Relaxed structures: I-42d SiO2(101) on R-3m RbNdS2(0001)

6 cells of SiO2(101) on 8 of RbNdS2(0001), with [10-1] along [1-210]; the film is strained by −0.8% and −4.5% in the plane and +0.9% along its normal. The learned potential PET-MAD placed the film on the substrate, for up to three pairs of terminations. DFT then relaxed up to 6 Å on each side of the interface, with the rest of the substrate held and the rest of the film rigid, and the same atoms of each slab alone.

The interface (24 Nd, 120 O, 24 Rb, 48 S and 60 Si atoms), relaxed in r2SCAN+rVV10:
276
Lattice="-8.3916 0 0 0 -14.5347 0 0 0 60.48" pbc="T T F"
Rb -6.325 -10.918 7.228
Rb -0.031 -7.284 7.228
Rb -2.129 -3.65 7.228
Rb -4.227 -0.017 7.228
S -4.225 -12.126 9.218
S -6.323 -8.492 9.218
S -0.029 -4.859 9.218
S -2.127 -1.225 9.218
S -8.378 -12.101 9.267
S -2.084 -8.468 9.267
S -4.182 -4.834 9.267
S -6.28 -1.2 9.267
Nd -6.314 -13.331 10.845
Nd -2.087 -13.315 10.772
Nd -4.185 -9.681 10.772
Nd -0.02 -9.697 10.845
Nd -2.118 -6.064 10.845
Nd -6.283 -6.048 10.772
Nd -8.381 -2.414 10.772
Nd -4.216 -2.43 10.845
S -4.178 -14.521 12.386
S -6.276 -10.887 12.386
S -2.122 -10.912 12.384
S -8.374 -7.253 12.386
S -4.22 -7.279 12.384
S -6.317 -3.645 12.384
S -2.08 -3.62 12.386
S -0.024 -0.011 12.384
Rb -4.196 -12.112 14.641
Rb 0 -12.112 14.641
Rb -6.294 -8.479 14.641
Rb -2.098 -8.479 14.641
Rb -4.196 -4.845 14.641
Rb 0 -4.845 14.641
Rb -6.294 -1.211 14.641
Rb -2.098 -1.211 14.641
S -6.294 -13.323 16.934
S -2.098 -13.323 16.934
S -4.196 -9.69 16.934
S 0 -9.69 16.934
S -6.294 -6.056 16.934
S -2.098 -6.056 16.934
S -4.196 -2.422 16.934
S 0 -2.422 16.934
Nd -6.294 -10.901 18.46
Nd -2.098 -10.901 18.46
Nd -4.196 -7.267 18.46
Nd 0 -7.267 18.46
Nd -6.294 -3.634 18.46
Nd -2.098 -3.634 18.46
Nd -4.196 0 18.46
Nd 0 0 18.46
S -4.196 -12.112 19.985
S 0 -12.112 19.985
S -6.294 -8.479 19.985
S -2.098 -8.479 19.985
S -4.196 -4.845 19.985
S 0 -4.845 19.985
S -6.294 -1.211 19.985
S -2.098 -1.211 19.985
Rb -6.294 -13.323 22.279
Rb -2.098 -13.323 22.279
Rb -4.196 -9.69 22.279
Rb 0 -9.69 22.279
Rb -6.294 -6.056 22.279
Rb -2.098 -6.056 22.279
Rb -4.196 -2.422 22.279
Rb 0 -2.422 22.279
S -4.2 -14.509 24.538
S -0.019 -14.515 24.537
S -6.283 -3.622 24.526
S -6.303 -10.903 24.564
S -2.121 -10.87 24.59
S -0.046 -7.276 24.556
S -4.19 -7.241 24.578
S -2.132 -3.61 24.551
Nd -0.003 -4.832 26.037
Nd -6.294 -1.19 26.021
Nd -0.036 -12.107 26.127
Nd -6.298 -8.466 26.091
Nd -4.219 -4.817 26.146
Nd -2.123 -1.164 26.11
Nd -4.199 -12.098 26.17
Nd -2.151 -8.475 26.178
S -6.326 -6.027 27.541
S -0.003 -2.409 27.531
S -6.322 -13.351 27.581
S -2.101 -13.325 27.583
S -4.27 -9.687 27.63
S -0.005 -9.657 27.597
S -2.088 -5.982 27.626
S -4.233 -2.374 27.647
Rb -8.325 -7.162 29.689
Rb -1.968 -3.501 29.71
Rb -6.556 -11.027 29.85
Rb -6.699 -1.127 29.907
O -7.174 -13.294 31.658
O -7.34 -8.652 31.698
O -7.583 -3.529 31.722
Si -6.822 -13.547 33.115
Si -6.861 -8.769 33.134
Si -6.981 -3.859 33.082
O -6.519 -5.419 33.442
O -6.416 -10.29 33.612
O -5.569 -3.065 33.605
O -6.497 -0.576 33.563
O -5.438 -12.794 33.739
O -5.513 -7.892 33.655
Si -5.559 -6.41 34.195
Si -5.551 -1.625 34.248
O -7.9 -13.067 34.333
Si -5.468 -11.324 34.303
O -7.921 -8.285 34.364
O -7.956 -3.473 34.41
O -4.098 -5.868 34.617
O -3.998 -10.794 34.681
O -4.071 -1.122 34.651
Si -7.725 -12.719 35.861
O -6.418 -11.528 35.922
Si -7.724 -7.868 35.872
O -6.467 -6.63 35.866
Si -7.745 -3.041 35.907
O -6.451 -1.845 35.895
O -2.438 -13.876 35.966
O -2.388 -9.041 35.98
Si -3.539 -5.346 36.047
O -2.431 -4.179 35.967
Si -3.493 -10.201 36.096
Si -3.538 -0.516 36.059
O -0.613 -12.059 36.576
O -0.604 -7.2 36.598
O -0.625 -2.351 36.607
O -4.853 -14.409 36.768
O -7.382 -13.99 36.812
O -4.817 -9.56 36.793
O -7.34 -9.112 36.842
O -4.84 -4.712 36.791
O -3.083 -6.615 36.933
O -7.372 -4.266 36.899
Si -2.047 -12.697 37.022
O -3.059 -11.446 37.022
Si -2.042 -7.84 37.022
Si -2.063 -2.997 37.026
O -3.089 -1.757 36.989
Si -6.239 -10.249 37.062
Si -6.26 -5.403 37.061
Si -6.266 -0.574 37.052
O -2.118 -13.353 38.502
O -6.314 -10.931 38.502
O -2.118 -8.508 38.502
O -6.314 -6.086 38.502
O -2.118 -3.663 38.502
O -6.314 -1.241 38.502
Si -2.031 -12.834 40.025
Si -6.227 -10.412 40.025
Si -2.031 -7.989 40.025
Si -6.227 -5.567 40.025
Si -2.031 -3.144 40.025
Si -6.227 -0.722 40.025
O -5.125 -14.086 40.113
O -0.929 -11.664 40.113
O -5.125 -9.241 40.113
O -0.929 -6.819 40.113
O -5.125 -4.396 40.113
O -0.929 -1.974 40.113
O -3.413 -12.197 40.553
O -7.609 -9.775 40.553
O -3.413 -7.352 40.553
O -7.609 -4.93 40.553
O -3.413 -2.507 40.553
O -7.609 -0.085 40.553
O -1.703 -14.087 40.986
O -5.899 -11.665 40.986
O -1.703 -9.242 40.986
O -5.899 -6.82 40.986
O -1.703 -4.397 40.986
O -5.899 -1.975 40.986
Si -4.797 -12.834 41.076
Si -0.601 -10.412 41.076
Si -4.797 -7.989 41.076
Si -0.601 -5.567 41.076
Si -4.797 -3.145 41.076
Si -0.601 -0.722 41.076
O -4.715 -13.353 42.599
O -0.519 -10.931 42.599
O -4.715 -8.508 42.599
O -0.519 -6.086 42.599
O -4.715 -3.663 42.599
O -0.519 -1.241 42.599
Si -4.628 -12.834 44.121
Si -0.432 -10.412 44.121
Si -4.628 -7.989 44.121
Si -0.432 -5.567 44.121
Si -4.628 -3.144 44.121
Si -0.432 -0.722 44.121
O -7.721 -14.086 44.209
O -3.526 -11.664 44.209
O -7.721 -9.241 44.209
O -3.526 -6.819 44.209
O -7.721 -4.396 44.209
O -3.526 -1.974 44.209
O -6.01 -12.197 44.649
O -1.814 -9.775 44.649
O -6.01 -7.352 44.649
O -1.814 -4.93 44.649
O -6.01 -2.507 44.649
O -1.814 -0.085 44.649
O -4.3 -14.087 45.083
O -0.104 -11.665 45.083
O -4.3 -9.242 45.083
O -0.104 -6.82 45.083
O -4.3 -4.397 45.083
O -0.104 -1.975 45.083
Si -7.394 -12.834 45.173
Si -3.198 -10.412 45.173
Si -7.394 -7.989 45.173
Si -3.198 -5.567 45.173
Si -7.394 -3.145 45.173
Si -3.198 -0.722 45.173
O -7.312 -13.353 46.696
O -3.116 -10.931 46.696
O -7.312 -8.508 46.696
O -3.116 -6.086 46.696
O -7.312 -3.663 46.696
O -3.116 -1.241 46.696
Si -7.441 -12.605 48.114
Si -7.441 -7.76 48.114
Si -7.441 -2.916 48.114
Si -3.236 -10.314 48.172
Si -3.236 -5.469 48.172
Si -3.236 -0.624 48.172
O -2.176 -13.96 48.278
O -6.433 -11.386 48.29
O -2.176 -9.115 48.278
O -6.433 -6.541 48.29
O -2.176 -4.27 48.278
O -6.433 -1.696 48.29
O -4.663 -14.426 48.43
O -0.51 -12.014 48.409
O -4.663 -9.581 48.43
O -0.51 -7.169 48.409
O -4.663 -4.737 48.43
O -0.51 -2.324 48.409
Si -1.79 -12.675 49.155
O -2.932 -11.529 49.23
Si -5.936 -10.16 49.223
Si -1.79 -7.831 49.155
O -2.932 -6.684 49.23
Si -5.936 -5.315 49.223
Si -1.79 -2.986 49.155
O -2.932 -1.839 49.23
Si -5.936 -0.47 49.223
O -7.161 -13.783 49.305
O -7.161 -8.938 49.305
O -7.161 -4.094 49.305
O -1.245 -13.287 50.578
O -1.245 -8.443 50.578
O -1.245 -3.598 50.578
O -5.499 -10.525 50.698
O -5.499 -5.68 50.698
O -5.499 -0.835 50.698
Si -8.101 -13.287 51.053
Si -8.101 -8.442 51.053
Si -8.101 -3.598 51.053
O -7.624 -11.808 51.173
O -7.624 -6.963 51.173
O -7.624 -2.119 51.173
O -7.452 -14.374 51.991
Si -6.488 -10.88 52.001
O -7.452 -9.529 51.991
Si -6.488 -6.035 52.001
O -7.452 -4.684 51.991
Si -6.488 -1.19 52.001
O -5.854 -11.44 53.262
O -5.854 -6.595 53.262
O -5.854 -1.75 53.262

The strained slab of I-42d SiO2(101) alone (120 O and 60 Si atoms), relaxed in r2SCAN+rVV10:
180
Lattice="-8.3916 0 0 0 -14.5347 0 0 0 34.56" pbc="T T F"
O -7.448 -13.216 6.521
O -7.45 -8.368 6.518
O -7.454 -3.516 6.525
Si -6.958 -13.576 7.898
Si -6.956 -8.73 7.893
Si -6.953 -3.882 7.896
O -6.523 -10.285 8.333
O -6.524 -5.445 8.317
O -6.539 -0.598 8.346
O -5.544 -12.815 8.534
O -5.535 -7.968 8.516
O -5.541 -3.122 8.533
Si -5.524 -6.461 8.928
Si -5.54 -11.31 8.958
Si -5.548 -1.618 8.968
O -7.964 -13.168 9.224
O -7.951 -8.332 9.226
O -7.955 -3.498 9.231
O -4.09 -10.786 9.425
O -4.083 -5.933 9.412
O -4.098 -1.088 9.427
Si -7.745 -12.716 10.701
O -6.507 -11.501 10.725
Si -7.74 -7.87 10.703
O -6.511 -6.656 10.728
Si -7.742 -3.034 10.705
O -6.502 -1.814 10.724
O -2.43 -13.924 10.778
Si -3.554 -10.233 10.839
O -2.429 -9.084 10.777
Si -3.552 -5.388 10.833
O -2.428 -4.238 10.778
Si -3.554 -0.541 10.84
O -0.638 -12.067 11.43
O -0.641 -7.224 11.422
O -0.637 -2.38 11.426
O -4.847 -14.44 11.591
O -4.851 -9.596 11.582
O -4.849 -4.755 11.577
O -7.354 -13.936 11.705
O -3.117 -11.497 11.746
O -7.356 -9.089 11.713
O -3.118 -6.657 11.734
O -7.35 -4.243 11.719
O -3.114 -1.808 11.739
Si -2.076 -12.719 11.807
Si -6.282 -10.26 11.849
Si -2.075 -7.878 11.804
Si -6.279 -5.421 11.847
Si -2.074 -3.032 11.805
Si -6.278 -0.571 11.849
O -2.151 -13.362 13.299
O -6.346 -10.94 13.299
O -2.151 -8.517 13.299
O -6.346 -6.095 13.299
O -2.151 -3.672 13.299
O -6.346 -1.25 13.299
Si -2.063 -12.843 14.821
Si -6.259 -10.42 14.821
Si -2.063 -7.998 14.821
Si -6.259 -5.575 14.821
Si -2.063 -3.153 14.821
Si -6.259 -0.731 14.821
O -5.157 -14.095 14.909
O -0.961 -11.672 14.909
O -5.157 -9.25 14.909
O -0.961 -6.827 14.909
O -5.157 -4.405 14.909
O -0.961 -1.983 14.909
O -3.445 -12.206 15.349
O -7.641 -9.784 15.349
O -3.445 -7.361 15.349
O -7.641 -4.939 15.349
O -3.445 -2.516 15.349
O -7.641 -0.094 15.349
O -1.736 -14.096 15.783
O -5.931 -11.674 15.783
O -1.736 -9.251 15.783
O -5.931 -6.829 15.783
O -1.736 -4.406 15.783
O -5.931 -1.984 15.783
Si -4.829 -12.843 15.872
Si -0.633 -10.421 15.872
Si -4.829 -7.998 15.872
Si -0.633 -5.576 15.872
Si -4.829 -3.154 15.872
Si -0.633 -0.731 15.872
O -4.747 -13.362 17.395
O -0.552 -10.94 17.395
O -4.747 -8.517 17.395
O -0.552 -6.095 17.395
O -4.747 -3.672 17.395
O -0.552 -1.25 17.395
Si -4.66 -12.843 18.918
Si -0.465 -10.42 18.918
Si -4.66 -7.998 18.918
Si -0.465 -5.575 18.918
Si -4.66 -3.153 18.918
Si -0.465 -0.731 18.918
O -7.754 -14.095 19.006
O -3.558 -11.672 19.006
O -7.754 -9.25 19.006
O -3.558 -6.827 19.006
O -7.754 -4.405 19.006
O -3.558 -1.983 19.006
O -6.042 -12.206 19.445
O -1.846 -9.784 19.445
O -6.042 -7.361 19.445
O -1.846 -4.939 19.445
O -6.042 -2.516 19.445
O -1.846 -0.094 19.445
O -4.332 -14.096 19.879
O -0.137 -11.674 19.879
O -4.332 -9.251 19.879
O -0.137 -6.829 19.879
O -4.332 -4.406 19.879
O -0.137 -1.984 19.879
Si -7.426 -12.843 19.969
Si -3.23 -10.421 19.969
Si -7.426 -7.998 19.969
Si -3.23 -5.576 19.969
Si -7.426 -3.154 19.969
Si -3.23 -0.731 19.969
O -7.344 -13.362 21.492
O -3.148 -10.94 21.492
O -7.344 -8.517 21.492
O -3.148 -6.095 21.492
O -7.344 -3.672 21.492
O -3.148 -1.25 21.492
Si -7.473 -12.614 22.91
Si -7.473 -7.769 22.91
Si -7.473 -2.924 22.91
Si -3.268 -10.323 22.969
Si -3.268 -5.478 22.969
Si -3.268 -0.633 22.969
O -2.208 -13.969 23.074
O -6.466 -11.395 23.086
O -2.208 -9.124 23.074
O -6.466 -6.55 23.086
O -2.208 -4.279 23.074
O -6.466 -1.705 23.086
O -4.696 -14.435 23.226
O -0.543 -12.023 23.206
O -4.696 -9.59 23.226
O -0.543 -7.178 23.206
O -4.696 -4.745 23.226
O -0.543 -2.333 23.206
Si -1.822 -12.684 23.951
O -2.965 -11.538 24.026
Si -5.968 -10.169 24.019
Si -1.822 -7.84 23.951
O -2.965 -6.693 24.026
Si -5.968 -5.324 24.019
Si -1.822 -2.995 23.951
O -2.965 -1.848 24.026
Si -5.968 -0.479 24.019
O -7.193 -13.792 24.101
O -7.193 -8.947 24.101
O -7.193 -4.103 24.101
O -1.278 -13.296 25.374
O -1.278 -8.451 25.374
O -1.278 -3.607 25.374
O -5.532 -10.534 25.494
O -5.532 -5.689 25.494
O -5.532 -0.844 25.494
Si -8.133 -13.296 25.849
Si -8.133 -8.451 25.849
Si -8.133 -3.606 25.849
O -7.657 -11.817 25.969
O -7.657 -6.972 25.969
O -7.657 -2.127 25.969
O -7.484 -14.383 26.787
Si -6.52 -10.889 26.797
O -7.484 -9.538 26.787
Si -6.52 -6.044 26.797
O -7.484 -4.693 26.787
Si -6.52 -1.199 26.797
O -5.886 -11.449 28.059
O -5.886 -6.604 28.059
O -5.886 -1.759 28.059

The interface (24 Nd, 120 O, 24 Rb, 48 S and 60 Si atoms), relaxed in r2SCAN+rVV10:
276
Lattice="-8.3916 0 0 0 -14.5347 0 0 0 60.48" pbc="T T F"
Rb -6.325 -10.918 7.876
Rb -0.031 -7.284 7.876
Rb -2.129 -3.65 7.876
Rb -4.227 -0.017 7.876
S -8.378 -12.101 9.915
S -4.225 -12.126 9.866
S -6.323 -8.492 9.866
S -2.084 -8.468 9.915
S -0.029 -4.859 9.866
S -4.182 -4.834 9.915
S -6.28 -1.2 9.915
S -2.127 -1.225 9.866
Nd -2.087 -13.315 11.419
Nd -4.185 -9.681 11.419
Nd -6.283 -6.048 11.419
Nd -8.381 -2.414 11.419
Nd -6.314 -13.331 11.493
Nd -0.02 -9.697 11.493
Nd -2.118 -6.064 11.493
Nd -4.216 -2.43 11.493
S -4.178 -14.521 13.034
S -6.276 -10.887 13.034
S -2.122 -10.912 13.032
S -8.374 -7.253 13.034
S -4.22 -7.279 13.032
S -6.317 -3.645 13.032
S -2.08 -3.62 13.034
S -0.024 -0.011 13.032
Rb -4.196 -12.112 15.289
Rb 0 -12.112 15.289
Rb -6.294 -8.479 15.289
Rb -2.098 -8.479 15.289
Rb -4.196 -4.845 15.289
Rb 0 -4.845 15.289
Rb -6.294 -1.211 15.289
Rb -2.098 -1.211 15.289
S -6.294 -13.323 17.582
S -2.098 -13.323 17.582
S -4.196 -9.69 17.582
S 0 -9.69 17.582
S -6.294 -6.056 17.582
S -2.098 -6.056 17.582
S -4.196 -2.422 17.582
S 0 -2.422 17.582
Nd -6.294 -10.901 19.108
Nd -2.098 -10.901 19.108
Nd -4.196 -7.267 19.108
Nd 0 -7.267 19.108
Nd -6.294 -3.634 19.108
Nd -2.098 -3.634 19.108
Nd -4.196 0 19.108
Nd 0 0 19.108
S -4.196 -12.112 20.633
S 0 -12.112 20.633
S -6.294 -8.479 20.633
S -2.098 -8.479 20.633
S -4.196 -4.845 20.633
S 0 -4.845 20.633
S -6.294 -1.211 20.633
S -2.098 -1.211 20.633
Rb -6.294 -13.323 22.926
Rb -2.098 -13.323 22.926
Rb -4.196 -9.69 22.926
Rb 0 -9.69 22.926
Rb -6.294 -6.056 22.926
Rb -2.098 -6.056 22.926
Rb -4.196 -2.422 22.926
Rb 0 -2.422 22.926
S -6.264 -10.896 25.173
S -2.124 -10.887 25.182
S -4.183 -7.256 25.225
S -0.002 -7.279 25.206
S -6.266 -3.658 25.216
S -2.113 -3.654 25.222
S -4.192 0.001 25.195
S -0.002 -0.042 25.158
Nd -8.39 -12.128 26.647
Nd -6.279 -1.211 26.741
Nd -4.194 -12.106 26.813
Nd -6.274 -8.491 26.776
Nd -2.106 -8.487 26.804
Nd -8.379 -4.865 26.762
Nd -4.191 -4.863 26.846
Nd -2.111 -1.207 26.762
S -6.325 -13.335 28.165
S -2.063 -13.323 28.168
S -8.382 -9.761 28.154
S -4.197 -9.688 28.228
S -6.311 -6.073 28.247
S -8.389 -2.424 28.173
S -2.054 -6.058 28.289
S -4.2 -2.42 28.267
Rb -8.255 -7.542 30.53
Rb -8.379 -12.569 30.6
Rb -1.898 -3.482 30.587
Rb -6.555 -2.626 30.837
O -8.2 -5.118 31.913
O -8.211 -10.181 31.975
O -8.182 -0.613 31.996
Si -8.346 -9.736 33.438
Si -8.325 -4.781 33.419
Si -4.035 -2.568 33.372
Si -8.292 -0.125 33.458
O -0.968 -13.386 33.655
O -1.07 -8.549 33.701
O -1.103 -3.682 33.721
O -5.301 -1.473 33.67
O -5.269 -11.072 33.792
O -5.326 -6.137 33.778
O -6.927 -13.967 34.135
Si -4.132 -12.118 34.079
O -6.978 -9.035 34.123
Si -4.174 -7.124 34.109
O -6.985 -4.13 34.147
O -2.697 -11.531 34.175
O -2.713 -6.618 34.2
O -2.811 -1.772 34.209
O -4.383 -13.612 34.362
O -4.424 -8.645 34.389
O -0.194 -6.085 34.44
Si -1.21 -12.171 34.639
O -0.224 -10.918 34.575
Si -5.659 -9.714 34.635
Si -1.23 -7.264 34.631
O -4.389 -3.741 34.585
O -0.277 -1.244 34.605
Si -5.61 -0.219 34.58
Si -5.62 -4.727 34.68
Si -1.399 -2.4 34.653
O -1.406 -12.639 36.175
O -5.575 -10.173 36.173
O -1.386 -7.747 36.168
O -5.646 -5.384 36.178
O -1.425 -2.96 36.186
O -5.57 -0.517 36.168
Si -1.489 -12.113 37.692
Si -5.693 -9.678 37.715
Si -1.49 -7.254 37.697
Si -5.691 -4.834 37.697
Si -1.493 -2.419 37.681
Si -5.684 -0.004 37.682
O -6.783 -13.357 37.786
O -2.607 -10.945 37.785
O -6.802 -8.521 37.783
O -2.622 -6.115 37.797
O -6.8 -3.679 37.797
O -2.603 -1.254 37.805
O -4.305 -13.892 38.224
O -0.11 -11.47 38.224
O -4.305 -9.047 38.224
O -0.11 -6.625 38.224
O -4.305 -4.202 38.224
O -0.11 -1.78 38.224
Si -2.921 -14.529 38.747
O -1.819 -13.359 38.657
Si -7.117 -12.107 38.747
O -6.015 -10.937 38.657
Si -2.921 -9.684 38.747
O -1.819 -8.514 38.657
Si -7.117 -7.262 38.747
O -6.015 -6.092 38.657
Si -2.921 -4.839 38.747
O -1.819 -3.67 38.657
Si -7.117 -2.417 38.747
O -6.015 -1.247 38.657
O -7.199 -12.626 40.27
O -3.003 -10.203 40.27
O -7.199 -7.781 40.27
O -3.003 -5.358 40.27
O -7.199 -2.936 40.27
O -3.003 -0.513 40.27
Si -3.09 -14.529 41.793
Si -7.286 -12.106 41.793
Si -3.09 -9.684 41.793
Si -7.286 -7.261 41.793
Si -3.09 -4.839 41.793
Si -7.286 -2.417 41.793
O -4.192 -13.358 41.881
O -8.388 -10.936 41.881
O -4.192 -8.513 41.881
O -8.388 -6.091 41.881
O -4.192 -3.668 41.881
O -8.388 -1.246 41.881
O -1.709 -13.892 42.32
O -5.904 -11.47 42.32
O -1.709 -9.047 42.32
O -5.904 -6.625 42.32
O -1.709 -4.202 42.32
O -5.904 -1.78 42.32
Si -0.325 -14.529 42.844
O -7.614 -13.359 42.754
Si -4.52 -12.107 42.844
O -3.418 -10.937 42.754
Si -0.325 -9.684 42.844
O -7.614 -8.514 42.754
Si -4.52 -7.262 42.844
O -3.418 -6.092 42.754
Si -0.325 -4.839 42.844
O -7.614 -3.67 42.754
Si -4.52 -2.417 42.844
O -3.418 -1.247 42.754
O -4.602 -12.626 44.367
O -0.406 -10.203 44.367
O -4.602 -7.781 44.367
O -0.406 -5.358 44.367
O -4.602 -2.936 44.367
O -0.406 -0.513 44.367
Si -0.493 -14.529 45.889
Si -4.689 -12.106 45.889
Si -0.493 -9.684 45.889
Si -4.689 -7.261 45.889
Si -0.493 -4.839 45.889
Si -4.689 -2.417 45.889
O -1.595 -13.358 45.977
O -5.791 -10.936 45.977
O -1.595 -8.513 45.977
O -5.791 -6.091 45.977
O -1.595 -3.668 45.977
O -5.791 -1.246 45.977
O -7.503 -13.892 46.417
O -3.307 -11.47 46.417
O -7.503 -9.047 46.417
O -3.307 -6.625 46.417
O -7.503 -4.202 46.417
O -3.307 -1.78 46.417
Si -6.119 -14.529 46.941
O -5.017 -13.359 46.851
Si -1.923 -12.107 46.941
O -0.821 -10.937 46.851
Si -6.119 -9.684 46.941
O -5.017 -8.514 46.851
Si -1.923 -7.262 46.941
O -0.821 -6.092 46.851
Si -6.119 -4.839 46.941
O -5.017 -3.67 46.851
Si -1.923 -2.417 46.941
O -0.821 -1.247 46.851
O -2.031 -12.593 48.492
O -6.177 -10.218 48.457
O -2.031 -7.748 48.492
O -6.177 -5.373 48.457
O -2.031 -2.903 48.492
O -6.177 -0.528 48.457
O -7.381 -13.292 49.987
Si -1.926 -12.145 50.033
Si -6.398 -9.695 49.971
O -7.381 -8.447 49.987
Si -1.926 -7.3 50.033
Si -6.398 -4.85 49.971
O -7.381 -3.602 49.987
Si -1.926 -2.455 50.033
Si -6.398 -0.005 49.971
O -3.22 -11.144 50.311
O -3.22 -6.299 50.311
O -3.22 -1.454 50.311
O -4.906 -13.88 50.426
O -4.906 -9.035 50.426
O -4.906 -4.19 50.426
Si -3.485 -14.474 50.572
O -0.635 -11.442 50.565
Si -3.485 -9.629 50.572
O -0.635 -6.597 50.565
Si -3.485 -4.784 50.572
O -0.635 -1.752 50.565
O -2.299 -13.502 50.895
O -6.56 -10.941 50.941
O -2.299 -8.657 50.895
O -6.56 -6.096 50.941
O -2.299 -3.812 50.895
O -6.56 -1.251 50.941
Si -7.636 -12.162 51.212
Si -7.636 -7.317 51.212
Si -7.636 -2.472 51.212
O -7.719 -12.791 52.606
O -7.719 -7.946 52.606
O -7.719 -3.102 52.606

The strained slab of I-42d SiO2(101) alone (120 O and 60 Si atoms), relaxed in r2SCAN+rVV10:
180
Lattice="-8.3916 0 0 0 -14.5347 0 0 0 34.56" pbc="T T F"
O -8.28 -10.509 7.093
O -8.281 -5.664 7.093
O -8.281 -0.82 7.093
Si -8.319 -9.797 8.435
Si -8.319 -4.952 8.435
Si -8.319 -0.107 8.435
O -0.967 -13.387 8.702
O -0.967 -8.542 8.702
O -0.967 -3.697 8.702
O -5.279 -11.198 8.782
O -5.279 -6.353 8.782
O -5.279 -1.508 8.782
Si -4.068 -12.157 9.019
Si -4.068 -7.312 9.019
Si -4.068 -2.467 9.019
O -6.909 -13.93 9.066
O -6.909 -9.084 9.066
O -6.909 -4.24 9.066
O -2.668 -11.525 9.172
O -2.668 -6.68 9.172
O -2.668 -1.835 9.172
O -4.32 -13.67 9.299
O -4.319 -8.825 9.299
O -4.319 -3.98 9.299
Si -1.164 -12.137 9.649
Si -5.629 -9.807 9.588
Si -1.164 -7.292 9.649
Si -5.629 -4.962 9.588
Si -1.164 -2.447 9.649
Si -5.629 -0.118 9.588
O -0.21 -10.867 9.73
O -0.21 -6.022 9.731
O -0.209 -1.177 9.731
O -5.539 -10.213 11.146
O -5.539 -5.368 11.146
O -5.539 -0.523 11.146
O -1.418 -12.681 11.165
O -1.418 -7.837 11.165
O -1.418 -2.992 11.165
Si -1.468 -12.143 12.671
Si -5.664 -9.717 12.684
Si -1.468 -7.298 12.671
Si -5.664 -4.872 12.684
Si -1.468 -2.453 12.671
Si -5.664 -0.027 12.684
O -6.768 -13.396 12.762
O -2.592 -10.986 12.776
O -6.768 -8.551 12.762
O -2.592 -6.142 12.776
O -6.768 -3.706 12.762
O -2.592 -1.297 12.776
O -4.281 -13.928 13.204
O -0.085 -11.506 13.204
O -4.281 -9.083 13.204
O -0.085 -6.661 13.204
O -4.281 -4.239 13.204
O -0.085 -1.816 13.204
O -1.794 -13.396 13.638
O -5.99 -10.973 13.638
O -1.794 -8.551 13.638
O -5.99 -6.128 13.638
O -1.794 -3.706 13.638
O -5.99 -1.284 13.638
Si -7.093 -12.143 13.727
Si -2.897 -9.721 13.727
Si -7.093 -7.298 13.727
Si -2.897 -4.876 13.727
Si -7.093 -2.453 13.727
Si -2.897 -0.031 13.727
O -7.174 -12.662 15.25
O -2.978 -10.239 15.25
O -7.174 -7.817 15.25
O -2.978 -5.395 15.25
O -7.174 -2.972 15.25
O -2.978 -0.55 15.25
Si -7.261 -12.143 16.773
Si -3.065 -9.72 16.773
Si -7.261 -7.298 16.773
Si -3.065 -4.875 16.773
Si -7.261 -2.453 16.773
Si -3.065 -0.03 16.773
O -4.168 -13.395 16.861
O -8.364 -10.972 16.861
O -4.168 -8.55 16.861
O -8.364 -6.127 16.861
O -4.168 -3.705 16.861
O -8.364 -1.282 16.861
O -1.684 -13.928 17.301
O -5.88 -11.506 17.301
O -1.684 -9.083 17.301
O -5.88 -6.661 17.301
O -1.684 -4.239 17.301
O -5.88 -1.816 17.301
O -7.589 -13.396 17.734
O -3.393 -10.973 17.734
O -7.589 -8.551 17.734
O -3.393 -6.128 17.734
O -7.589 -3.706 17.734
O -3.393 -1.284 17.734
Si -4.496 -12.143 17.824
Si -0.3 -9.721 17.824
Si -4.496 -7.298 17.824
Si -0.3 -4.876 17.824
Si -4.496 -2.453 17.824
Si -0.3 -0.031 17.824
O -4.577 -12.662 19.347
O -0.381 -10.239 19.347
O -4.577 -7.817 19.347
O -0.381 -5.395 19.347
O -4.577 -2.972 19.347
O -0.381 -0.55 19.347
Si -4.664 -12.143 20.87
Si -0.468 -9.72 20.87
Si -4.664 -7.298 20.87
Si -0.468 -4.875 20.87
Si -4.664 -2.453 20.87
Si -0.468 -0.03 20.87
O -1.571 -13.395 20.958
O -5.767 -10.972 20.958
O -1.571 -8.55 20.958
O -5.767 -6.127 20.958
O -1.571 -3.705 20.958
O -5.767 -1.282 20.958
O -7.479 -13.928 21.397
O -3.283 -11.506 21.397
O -7.479 -9.083 21.397
O -3.283 -6.661 21.397
O -7.479 -4.239 21.397
O -3.283 -1.816 21.397
O -4.992 -13.396 21.831
O -0.796 -10.973 21.831
O -4.992 -8.551 21.831
O -0.796 -6.128 21.831
O -4.992 -3.706 21.831
O -0.796 -1.284 21.831
Si -1.899 -12.143 21.921
Si -6.095 -9.721 21.921
Si -1.899 -7.298 21.921
Si -6.095 -4.876 21.921
Si -1.899 -2.453 21.921
Si -6.095 -0.031 21.921
O -6.152 -10.254 23.437
O -6.152 -5.409 23.437
O -6.152 -0.565 23.437
O -2.006 -12.629 23.473
O -2.006 -7.784 23.473
O -2.006 -2.939 23.473
O -7.356 -13.328 24.967
Si -1.901 -12.181 25.013
Si -6.373 -9.732 24.951
O -7.356 -8.483 24.967
Si -1.901 -7.337 25.013
Si -6.373 -4.887 24.951
O -7.356 -3.638 24.967
Si -1.901 -2.492 25.013
Si -6.373 -0.042 24.951
O -3.196 -11.18 25.292
O -3.196 -6.335 25.292
O -3.196 -1.49 25.292
O -4.881 -13.916 25.407
O -4.881 -9.072 25.407
O -4.881 -4.227 25.407
O -0.61 -11.478 25.546
O -0.61 -6.633 25.546
O -0.61 -1.788 25.546
Si -3.46 -14.511 25.552
Si -3.46 -9.666 25.552
Si -3.46 -4.821 25.552
O -2.275 -13.539 25.875
O -6.535 -10.977 25.922
O -2.275 -8.694 25.875
O -6.535 -6.132 25.922
O -2.275 -3.849 25.875
O -6.535 -1.287 25.922
Si -7.611 -12.198 26.192
Si -7.611 -7.353 26.192
Si -7.611 -2.509 26.192
O -7.694 -12.828 27.587
O -7.694 -7.983 27.587
O -7.694 -3.138 27.587
